Relaxed point defects in CaMgPb2O6 (R3)

Each is one defect in a periodic cell, named by the atoms that it adds and removes. Nearby atoms may have rearranged, and its site needn't be the most stable one. Unless it was free, the lattice is the bulk crystal's, which may come from another functional.

One O vacancy (Ca8Mg8O47Pb16), relaxed in r2SCAN:
79
Lattice="5.5954 9.6914 0 0 -19.3829 0 0 6.461 -9.7544" pbc="T T T"
Ca 5.547 9.778 -9.505
Ca 2.76 -4.877 -9.435
Ca 5.518 0.032 -9.432
Ca 2.811 4.831 -9.447
O 0.593 -5.062 -8.798
O 3.988 2.998 -8.781
O 1.15 -11.407 -8.71
O 0.904 -7.756 -8.725
O 4.014 -6.634 -8.73
O 3.62 -2.879 -8.693
O 3.219 -0.288 -8.729
O 0.906 1.955 -8.729
O 0.63 4.679 -8.745
O 3.591 6.804 -8.744
O 3.446 9.534 -8.736
Pb 0.099 -3.021 -8.114
Pb 2.763 -8.081 -7.78
Pb 5.589 -3.226 -7.81
Pb 2.769 1.607 -7.781
Pb 5.566 3.309 -7.168
Pb 2.803 8.061 -7.122
Pb 5.572 12.933 -7.133
Pb 2.867 -1.635 -6.98
O 4.507 1.54 -6.355
O 4.635 5.06 -6.414
O 1.874 -9.532 -6.303
O 1.979 -6.523 -6.324
O 4.667 -4.665 -6.322
O 1.819 -3.288 -6.259
O 4.853 -1.667 -6.297
O 1.83 0.136 -6.321
O 1.979 3.144 -6.322
O 1.695 6.383 -6.318
O 4.748 8.076 -6.287
O 4.509 11.262 -6.3
Mg 0.019 -9.654 -5.364
Mg 2.812 4.859 -5.403
Mg 2.815 -4.842 -5.345
Mg 5.547 9.708 -5.349
Ca 5.579 6.464 -4.759
Ca 0.03 -12.907 -4.59
Ca 2.778 -8.057 -4.614
Ca 2.793 1.624 -4.602
O 0.634 -8.243 -3.855
O 0.905 -1.301 -3.855
O 4.008 -0.163 -3.868
O 0.651 1.445 -3.855
O 3.728 3.563 -3.861
O 1.229 4.684 -3.865
O 3.457 6.297 -3.853
O 0.943 -10.953 -3.827
O 3.997 -9.796 -3.788
O 3.716 -6.134 -3.836
O 1.219 -4.984 -3.844
O 3.485 -3.407 -3.822
Pb 0.007 -16.146 -2.909
Pb 2.812 -11.303 -2.886
Pb 0.002 -6.451 -2.917
Pb 2.784 -1.625 -2.909
Pb 0.019 -0.008 -2.264
Pb 5.578 0.002 -2.264
Pb 2.797 4.849 -2.274
Pb 2.787 -4.838 -2.25
O 1.873 -12.764 -1.447
O 1.947 -9.735 -1.351
O 4.726 -7.916 -1.418
O 1.724 -6.559 -1.417
O 4.778 -4.951 -1.424
O 1.86 -3.074 -1.428
O 4.508 -1.681 -1.446
O 1.99 -0.086 -1.438
O 4.691 1.776 -1.397
O 1.716 3.181 -1.428
O 4.793 4.762 -1.427
O 4.499 8.039 -1.399
Mg 2.923 -8.086 -0.6
Mg 5.592 -3.237 -0.491
Mg 5.581 6.487 -0.489
Mg 2.758 1.618 -0.449
